Relaxed structures from a DFT study of P on Si's site next to interstitial O in Si3N4 (P63/m)

They can include metastable forms, forms that only their symmetry keeps from distorting, and reference structures, such as a clean host or a free molecule. Many lattices were held, and may come from another functional. Learned potentials proposed many of the starting structures, and made any amorphous part.

A supercell with the defect (96 N, 1 O, 1 P and 71 Si atoms, net moment 1 μB), relaxed in HSE06:
169
Lattice="0 -13.173 0 11.4082 -6.5865 0 -3.8027 6.5865 11.6245" pbc="T T T"
N 8.626 -15.356 0.731
Si 5.431 -14.676 0.728
Si 10.027 -14.338 0.734
N 5.238 -12.957 0.726
N 8.976 -11.223 0.73
N 1.468 -11.001 0.726
Si -0.212 -10.515 0.728
Si 7.403 -10.495 0.726
N -0.007 -8.787 0.731
N 4.833 -8.758 0.723
N 7.617 -8.787 0.721
Si 1.591 -8.137 0.727
Si 9.209 -8.088 0.724
Si 6.246 -7.739 0.719
N 1.411 -6.405 0.726
N 8.886 -6.382 0.727
N 5.181 -4.707 0.722
Si 3.615 -3.964 0.725
N 3.884 -2.261 0.728
N 1.034 -2.246 0.724
P 1.373 -0.618 0.725
O 0.04 0.036 0.726
N 2.232 -13.333 2.102
N 10.372 -17.561 2.185
Si 7.829 -15.852 2.188
N 6.258 -15.118 2.186
N 9.991 -13.392 2.192
Si 5.202 -12.015 2.176
Si 9.804 -11.674 2.183
Si 2.219 -11.559 2.18
N 3.828 -10.972 2.192
N 6.598 -10.995 2.182
Si 4.029 -9.248 2.181
N 10.011 -8.597 2.183
N 2.441 -8.55 2.189
N 6.202 -6.808 2.188
Si 1.386 -5.457 2.174
Si 8.98 -5.434 2.173
Si 6.022 -5.087 2.179
N -0.004 -4.426 2.17
N 2.788 -4.437 2.172
N 7.602 -4.388 2.193
Si 0.176 -2.728 2.187
N 3.793 -2.182 3.52
Si 2.387 -1.155 3.545
N 8.63 -15.349 3.647
Si 5.398 -14.685 3.619
N 5.197 -12.964 3.629
N 1.38 -11.153 3.635
N 8.98 -11.217 3.641
Si -0.224 -10.484 3.633
Si 7.398 -10.5 3.638
N 0.002 -8.772 3.649
N 4.824 -8.762 3.643
N 7.606 -8.787 3.645
Si 1.597 -8.109 3.64
Si 9.193 -8.11 3.631
Si 6.229 -7.746 3.639
N 1.412 -6.385 3.637
N 9.019 -6.382 3.631
N 5.179 -4.613 3.629
Si 3.591 -3.914 3.61
N 1.008 -2.197 3.608
Si 10.028 -14.326 3.653
N 2.382 -0.211 5.02
Si 5.179 -12.016 5.086
Si 2.206 -11.65 5.073
N 3.799 -10.978 5.089
N 6.586 -11.002 5.089
Si 4.012 -9.261 5.092
N 2.428 -8.554 5.097
N -1.406 -6.795 5.115
N 6.197 -6.791 5.089
Si 1.383 -5.429 5.082
Si 8.987 -5.431 5.083
Si -1.591 -5.071 5.095
Si 6.013 -5.065 5.084
N -0.001 -4.391 5.08
N 2.785 -4.4 5.071
N 7.605 -4.389 5.092
Si 0.207 -2.676 5.076
Si 7.815 -2.672 5.091
N -1.375 -1.969 5.083
N 6.222 -1.97 5.077
N -1.02 2.182 5.09
N 8.619 -15.34 6.55
N 5.208 -12.967 6.538
N 1.371 -11.211 6.531
N 8.979 -11.212 6.547
Si -0.211 -10.497 6.544
Si 7.394 -10.501 6.543
N 4.818 -8.76 6.545
N 7.606 -8.783 6.54
Si 1.592 -8.102 6.547
Si 9.197 -8.104 6.536
Si 6.224 -7.742 6.541
N 1.411 -6.376 6.538
N 9.02 -6.376 6.539
N 5.176 -4.615 6.537
Si 3.591 -3.91 6.528
N 1.02 -2.173 6.521
N 3.801 -2.192 6.497
Si 5.393 -1.518 6.533
Si 2.42 -1.149 6.496
N -0.001 -8.778 6.578
Si -1.384 -7.737 6.579
Si 5.182 -12.02 7.995
N 3.8 -10.978 7.99
N 6.585 -10.999 7.994
Si 4.011 -9.262 7.998
N 2.418 -8.557 8.004
N 6.196 -6.791 7.992
Si 1.379 -5.427 7.99
Si -1.594 -5.063 8.004
Si 6.013 -5.068 7.99
N -0.002 -4.389 7.983
N 2.785 -4.41 7.984
N 7.604 -4.39 7.996
Si 0.213 -2.672 7.978
Si 7.811 -2.675 7.995
N -1.37 -1.965 7.983
N 6.227 -1.97 7.986
N 2.395 -0.207 7.96
Si -2.42 1.158 7.994
Si 2.21 1.518 7.984
N -1.019 2.189 8.002
N -1.418 -6.798 8.054
Si 7.381 -10.485 9.449
N 4.826 -8.765 9.442
N 7.607 -8.773 9.443
Si 6.225 -7.741 9.445
N 1.397 -6.376 9.447
N -2.422 -4.566 9.442
N 5.176 -4.627 9.444
Si 3.595 -3.912 9.437
N 1.023 -2.174 9.427
N 3.803 -2.2 9.416
Si -2.206 -1.523 9.439
Si 5.39 -1.523 9.442
Si 2.427 -1.158 9.418
N -2.391 0.202 9.439
N 5.214 0.202 9.447
N 1.375 1.97 9.44
Si 1.595 -8.098 9.461
Si -1.415 -7.742 9.531
Si -0.211 2.672 9.463
N -2.796 4.391 9.464
N -0.01 -8.768 9.558
Si 5.177 -12.021 10.905
N 3.798 -10.975 10.886
N 6.569 -10.976 10.896
Si 4.025 -9.266 10.899
N 2.454 -8.533 10.895
N 6.187 -6.804 10.903
Si 1.4 -5.428 10.901
Si 6.001 -5.086 10.901
Si -1.583 -4.972 10.896
N 0.026 -4.385 10.881
N 2.795 -4.407 10.893
N 7.601 -4.426 10.907
Si 0.227 -2.661 10.89
Si 7.781 -2.727 10.886
N -1.361 -1.963 10.889
N 6.208 -2.01 10.889
N 2.401 -0.223 10.872
Si -2.417 1.129 10.901
Si 2.219 1.498 10.89
N -1.015 2.15 10.902
N -1.571 -6.746 10.973
